Relaxed structures from a DFT study of an adatom of P on free-standing monolayer h-BN

They can include metastable forms and reference structures, such as a clean host or a free molecule. Learned potentials proposed many of the starting structures, and made any amorphous part.

A slab (B81N81P, net moment 3 μB), relaxed in r2SCAN+rVV10:
163
Lattice="22.4948 0 0 -11.2474 19.4811 0 0 0 16" pbc="T T F"
B 2.497 0.001 6.325
B 4.997 0.001 6.336
B 19.993 0 6.348
B 22.492 0.001 6.334
N -0.003 1.443 6.341
N 2.497 1.443 6.336
N 4.996 1.443 6.343
B 1.247 2.165 6.342
B 3.747 2.165 6.343
B 6.246 2.165 6.35
B 21.242 2.165 6.348
N 1.247 3.608 6.349
N 3.746 3.608 6.35
N -7.501 14.431 6.344
N 12.495 14.431 6.344
B -6.251 15.152 6.345
B 11.245 15.152 6.344
B 13.744 15.152 6.336
N -8.751 16.595 6.322
N -6.251 16.595 6.339
N 8.745 16.595 6.35
N 11.245 16.595 6.337
B -7.501 17.317 6.327
B -5.001 17.317 6.345
B 9.995 17.317 6.343
B 12.494 17.317 6.325
N -10.001 18.76 6.32
N -7.501 18.76 6.322
N -5.001 18.76 6.344
N 9.995 18.76 6.342
B 7.496 0 6.35
B 9.995 0 6.356
B 12.494 0 6.358
B 14.994 0 6.357
B 17.493 0 6.355
N 7.496 1.443 6.352
N 9.995 1.443 6.356
N 12.494 1.443 6.358
N 14.994 1.443 6.357
N 17.493 1.443 6.355
N 19.993 1.443 6.35
B 8.745 2.165 6.355
B 11.245 2.165 6.357
B 13.744 2.165 6.357
B 16.244 2.165 6.356
B 18.743 2.165 6.354
N -1.252 3.608 6.352
N 6.246 3.608 6.353
N 8.745 3.608 6.356
N 11.245 3.608 6.357
N 13.744 3.608 6.357
N 16.244 3.608 6.357
N 18.743 3.608 6.355
B -0.003 4.329 6.352
B 2.497 4.329 6.351
B 4.996 4.329 6.353
B 7.496 4.33 6.355
B 9.995 4.33 6.357
B 12.494 4.33 6.358
B 14.994 4.33 6.357
B 17.493 4.33 6.356
B 19.993 4.33 6.355
N -2.502 5.773 6.356
N -0.003 5.772 6.355
N 2.497 5.772 6.355
N 4.996 5.772 6.355
N 7.496 5.773 6.357
N 9.995 5.773 6.357
N 12.494 5.773 6.358
N 14.994 5.773 6.358
N 17.493 5.773 6.357
B -1.252 6.494 6.356
B 1.247 6.494 6.356
B 3.746 6.494 6.356
B 6.246 6.494 6.357
B 8.745 6.494 6.357
B 11.245 6.494 6.358
B 13.744 6.494 6.358
B 16.244 6.494 6.358
B 18.743 6.494 6.357
N -3.752 7.937 6.358
N -1.252 7.937 6.358
N 1.247 7.937 6.357
N 3.746 7.937 6.357
N 6.246 7.937 6.358
N 8.745 7.937 6.358
N 11.245 7.937 6.358
N 13.744 7.937 6.358
N 16.244 7.937 6.358
B -2.502 8.659 6.358
B -0.003 8.659 6.358
B 2.497 8.659 6.357
B 4.996 8.659 6.358
B 7.496 8.659 6.358
B 9.995 8.659 6.358
B 12.494 8.659 6.358
B 14.994 8.659 6.358
B 17.493 8.659 6.358
N -5.002 10.102 6.358
N -2.502 10.102 6.358
N -0.003 10.102 6.358
N 2.497 10.102 6.358
N 4.996 10.102 6.358
N 7.496 10.102 6.358
N 9.995 10.102 6.357
N 12.494 10.102 6.357
N 14.994 10.102 6.357
B -3.752 10.823 6.358
B -1.252 10.823 6.358
B 1.247 10.823 6.358
B 3.746 10.823 6.358
B 6.246 10.823 6.358
B 8.745 10.823 6.357
B 11.245 10.823 6.356
B 13.744 10.823 6.356
B 16.244 10.823 6.357
N -6.251 12.266 6.355
N -3.752 12.266 6.357
N -1.252 12.266 6.358
N 1.247 12.266 6.359
N 3.746 12.266 6.358
N 6.246 12.266 6.358
N 8.745 12.266 6.356
N 11.245 12.266 6.354
N 13.744 12.266 6.352
B -5.002 12.988 6.355
B -2.502 12.988 6.358
B -0.003 12.988 6.359
B 2.497 12.988 6.359
B 4.996 12.988 6.358
B 7.496 12.988 6.357
B 9.995 12.988 6.354
B 12.494 12.988 6.35
B 14.994 12.988 6.351
N -5.002 14.431 6.352
N -2.502 14.431 6.357
N -0.003 14.431 6.358
N 2.497 14.431 6.359
N 4.996 14.431 6.358
N 7.496 14.431 6.356
N 9.995 14.431 6.351
B -3.752 15.152 6.353
B -1.252 15.152 6.357
B 1.247 15.152 6.359
B 3.746 15.152 6.358
B 6.246 15.152 6.356
B 8.745 15.152 6.352
N -3.752 16.595 6.352
N -1.252 16.595 6.357
N 1.247 16.595 6.358
N 3.746 16.595 6.358
N 6.246 16.595 6.356
B -2.502 17.317 6.354
B -0.003 17.317 6.358
B 2.497 17.317 6.358
B 4.996 17.317 6.357
B 7.496 17.317 6.353
N -2.502 18.76 6.354
N -0.003 18.76 6.357
N 2.497 18.76 6.358
N 4.996 18.76 6.357
N 7.496 18.76 6.352
P -8.756 18.044 9.68

A slab (B81N81P, net moment 3 μB), relaxed in rev-vdW-DF2:
163
Lattice="22.5838 0 0 -11.2919 19.5581 0 0 0 16" pbc="T T F"
B 0 0 6.334
B 2.509 0 6.325
B 5.019 0 6.336
B 20.074 0 6.348
N 0 1.449 6.341
N 2.509 1.449 6.336
N 5.019 1.449 6.343
B -1.255 2.173 6.348
B 1.255 2.173 6.342
B 3.764 2.173 6.343
B 6.273 2.173 6.35
N 1.255 3.622 6.349
N 3.764 3.622 6.349
N -7.528 14.488 6.344
N 12.547 14.488 6.343
B -8.783 15.211 6.336
B -6.273 15.212 6.345
B 11.292 15.212 6.344
N -8.783 16.66 6.322
N -6.273 16.661 6.339
N 8.783 16.661 6.35
N 11.292 16.661 6.337
B -10.038 17.385 6.325
B -7.528 17.385 6.327
B -5.019 17.385 6.345
B 10.037 17.385 6.343
N -10.037 18.834 6.32
N -7.528 18.834 6.321
N -5.019 18.834 6.344
N 10.037 18.834 6.342
B 7.528 0 6.35
B 10.037 0 6.356
B 12.546 0 6.358
B 15.056 0 6.357
B 17.565 0 6.355
N 7.528 1.449 6.352
N 10.037 1.449 6.356
N 12.546 1.449 6.357
N 15.056 1.449 6.357
N 17.565 1.449 6.355
N 20.074 1.449 6.35
B 8.783 2.173 6.355
B 11.292 2.173 6.357
B 13.801 2.173 6.357
B 16.31 2.173 6.356
B 18.82 2.173 6.354
N -1.255 3.622 6.352
N 6.273 3.622 6.353
N 8.783 3.622 6.356
N 11.292 3.622 6.357
N 13.801 3.622 6.357
N 16.31 3.622 6.357
N 18.82 3.622 6.355
B -2.509 4.346 6.355
B 0 4.346 6.352
B 2.509 4.346 6.351
B 5.019 4.346 6.353
B 7.528 4.346 6.355
B 10.037 4.346 6.357
B 12.546 4.346 6.357
B 15.056 4.346 6.357
B 17.565 4.346 6.356
N -2.509 5.795 6.356
N 0 5.795 6.355
N 2.509 5.795 6.354
N 5.019 5.795 6.355
N 7.528 5.795 6.357
N 10.037 5.795 6.357
N 12.546 5.795 6.358
N 15.056 5.795 6.358
N 17.565 5.795 6.357
B -3.764 6.519 6.357
B -1.255 6.519 6.356
B 1.255 6.519 6.355
B 3.764 6.519 6.356
B 6.273 6.519 6.357
B 8.783 6.519 6.357
B 11.292 6.519 6.358
B 13.801 6.519 6.358
B 16.31 6.519 6.358
N -3.764 7.968 6.358
N -1.255 7.968 6.357
N 1.255 7.968 6.357
N 3.764 7.968 6.357
N 6.273 7.968 6.357
N 8.783 7.968 6.358
N 11.292 7.968 6.358
N 13.801 7.968 6.358
N 16.31 7.968 6.358
B -5.019 8.693 6.358
B -2.509 8.693 6.358
B 0 8.693 6.358
B 2.509 8.693 6.357
B 5.019 8.693 6.358
B 7.528 8.693 6.358
B 10.037 8.693 6.358
B 12.547 8.693 6.357
B 15.056 8.693 6.358
N -5.019 10.141 6.358
N -2.509 10.141 6.358
N 0 10.141 6.358
N 2.509 10.141 6.358
N 5.019 10.141 6.358
N 7.528 10.141 6.358
N 10.037 10.141 6.357
N 12.547 10.141 6.357
N 15.056 10.141 6.357
B -6.273 10.866 6.357
B -3.764 10.866 6.358
B -1.255 10.866 6.358
B 1.255 10.866 6.358
B 3.764 10.866 6.358
B 6.273 10.866 6.358
B 8.783 10.866 6.357
B 11.292 10.866 6.356
B 13.801 10.866 6.356
N -6.273 12.314 6.355
N -3.764 12.314 6.357
N -1.255 12.314 6.358
N 1.255 12.314 6.358
N 3.764 12.314 6.358
N 6.273 12.314 6.358
N 8.783 12.314 6.356
N 11.292 12.314 6.354
N 13.801 12.314 6.352
B -7.528 13.039 6.351
B -5.019 13.039 6.355
B -2.509 13.039 6.357
B 0 13.039 6.358
B 2.509 13.039 6.358
B 5.019 13.039 6.358
B 7.528 13.039 6.357
B 10.037 13.039 6.354
B 12.547 13.039 6.35
N -5.019 14.488 6.352
N -2.509 14.488 6.357
N 0 14.488 6.358
N 2.509 14.488 6.358
N 5.019 14.488 6.358
N 7.528 14.488 6.355
N 10.037 14.488 6.35
B -3.764 15.212 6.353
B -1.255 15.212 6.357
B 1.255 15.212 6.358
B 3.764 15.212 6.358
B 6.273 15.212 6.356
B 8.783 15.212 6.352
N -3.764 16.661 6.352
N -1.255 16.661 6.357
N 1.255 16.661 6.358
N 3.764 16.661 6.358
N 6.273 16.661 6.356
B -2.509 17.385 6.354
B 0 17.385 6.358
B 2.509 17.385 6.358
B 5.019 17.385 6.357
B 7.528 17.385 6.353
N -2.509 18.834 6.354
N 0 18.834 6.357
N 2.509 18.834 6.358
N 5.019 18.834 6.357
N 7.528 18.834 6.352
P -8.793 18.118 9.68

A slab (B81N81P, charge -1), relaxed in rev-vdW-DF2:
163
Lattice="22.5838 0 0 -11.2919 19.5581 0 0 0 16" pbc="T T F"
N 0 10.144 6.94
N 2.509 10.144 6.947
B -1.254 10.866 6.933
B 1.254 10.866 6.93
B 3.763 10.866 6.947
N -3.763 12.315 6.941
N -1.254 12.316 6.914
N 1.254 12.316 6.909
N 3.763 12.315 6.928
B -2.509 13.039 6.925
B 0 13.039 6.907
B 2.509 13.039 6.913
B 5.018 13.039 6.945
N -2.508 14.487 6.924
N 0 14.488 6.904
N 2.508 14.487 6.909
N 5.016 14.486 6.945
B -3.764 15.212 6.948
B -1.255 15.212 6.916
B 1.255 15.212 6.908
B 3.764 15.212 6.929
N -1.254 16.66 6.926
N 1.254 16.66 6.918
N 3.761 16.659 6.941
B -2.509 17.385 6.949
B 0 17.385 6.928
B 2.509 17.385 6.936
N 0 18.833 6.944
B 7.527 -0.001 7.001
B 10.037 -0.001 6.962
B 12.547 -0.001 6.957
B 15.056 -0.001 6.989
N 7.53 1.447 7.021
N 10.038 1.448 6.978
N 12.546 1.448 6.975
N 15.053 1.447 7.011
B 8.781 2.172 7.004
B 11.292 2.172 6.981
B 13.803 2.172 6.998
N 8.783 3.621 7.015
N 11.292 3.621 6.992
N 13.801 3.621 7.011
B 7.523 4.344 7.044
B 10.036 4.345 7.003
B 12.548 4.345 7.001
B 15.06 4.344 7.037
N 7.528 5.795 7.037
N 10.037 5.795 7.005
N 12.547 5.795 7.003
N 15.056 5.795 7.03
B 6.269 6.517 7.043
B 8.78 6.518 7.016
B 11.292 6.519 7.001
B 13.803 6.518 7.012
B 16.315 6.517 7.037
N -3.764 7.971 7.01
N -1.255 7.974 7.005
N 1.255 7.974 7.006
N 3.764 7.971 7.012
N 6.273 7.969 7.015
N 8.782 7.968 7.009
N 11.292 7.968 7.001
N 13.801 7.968 7.005
N 16.311 7.969 7.011
B -5.017 8.692 6.997
B -2.508 8.692 6.987
B 0 8.693 6.982
B 2.508 8.692 6.987
B 5.016 8.692 6.998
B 7.526 8.692 7.006
B 10.036 8.693 7.005
B 12.547 8.693 7.002
B 15.058 8.692 7.003
N -5.018 10.142 6.974
N -2.509 10.144 6.951
N 5.018 10.142 6.97
N 7.527 10.142 6.994
N 10.037 10.142 7.008
N 12.547 10.142 7.006
N 15.056 10.142 6.994
B -6.272 10.866 6.982
B -3.763 10.866 6.954
B 6.272 10.866 6.976
B 8.782 10.868 7.004
B 11.292 10.868 7.015
B 13.802 10.868 7.005
N -6.272 12.314 6.979
N 6.272 12.314 6.967
N 8.782 12.315 7.01
N 11.292 12.315 7.033
N 13.802 12.315 7.015
B -7.527 13.041 7.004
B -5.018 13.039 6.961
B 7.527 13.041 6.993
B 10.037 13.044 7.038
B 12.546 13.044 7.041
N -7.525 14.486 7.019
N -5.016 14.486 6.965
N 7.525 14.486 7.005
B -6.273 15.213 6.999
B 6.273 15.213 6.982
N -6.268 16.658 7.017
N -3.761 16.659 6.96
N 6.268 16.658 7.001
B -5.018 17.385 6.997
B 5.018 17.385 6.98
N -5.014 18.831 7.019
N -2.507 18.832 6.966
N 2.507 18.832 6.955
N 5.014 18.831 7.005
B 5.018 -0.001 7.077
B 17.565 -0.001 7.069
N -0.001 1.449 7.147
N 5.025 1.446 7.106
N 17.558 1.446 7.1
B 6.27 2.17 7.069
B 16.314 2.17 7.061
N 6.274 3.621 7.08
N 16.309 3.621 7.072
B 5.01 4.341 7.119
B 17.574 4.341 7.113
N -2.51 5.802 7.101
N 0 5.806 7.108
N 2.51 5.803 7.103
N 5.018 5.796 7.078
N 17.565 5.796 7.072
B -3.76 6.518 7.06
B -1.254 6.52 7.071
B 1.253 6.52 7.072
B 3.76 6.518 7.064
N 10.036 14.487 7.071
N 12.548 14.487 7.075
B -8.782 15.216 7.065
B 8.782 15.216 7.057
B 11.292 15.222 7.113
N -8.777 16.657 7.102
N 8.776 16.657 7.096
B -7.527 17.386 7.075
B 7.527 17.386 7.067
N -7.519 18.829 7.106
N 7.518 18.828 7.104
B 2.513 -0.002 7.219
B 3.758 2.165 7.195
B 18.826 2.165 7.194
N 3.767 3.624 7.192
N 18.816 3.624 7.189
B -2.499 4.345 7.195
B 2.499 4.345 7.196
B 0 4.351 7.225
N 11.292 16.657 7.186
B -10.033 17.395 7.191
B 10.033 17.395 7.19
B 8.779 19.556 7.222
N 2.531 1.44 7.278
N 20.052 1.44 7.282
N -1.258 3.646 7.283
N 1.258 3.646 7.283
N -10.019 18.819 7.276
N 10.018 18.819 7.28
B 1.259 2.176 7.477
B 21.324 2.176 7.478
B 11.292 19.552 7.475
P 0.001 1.447 9.096
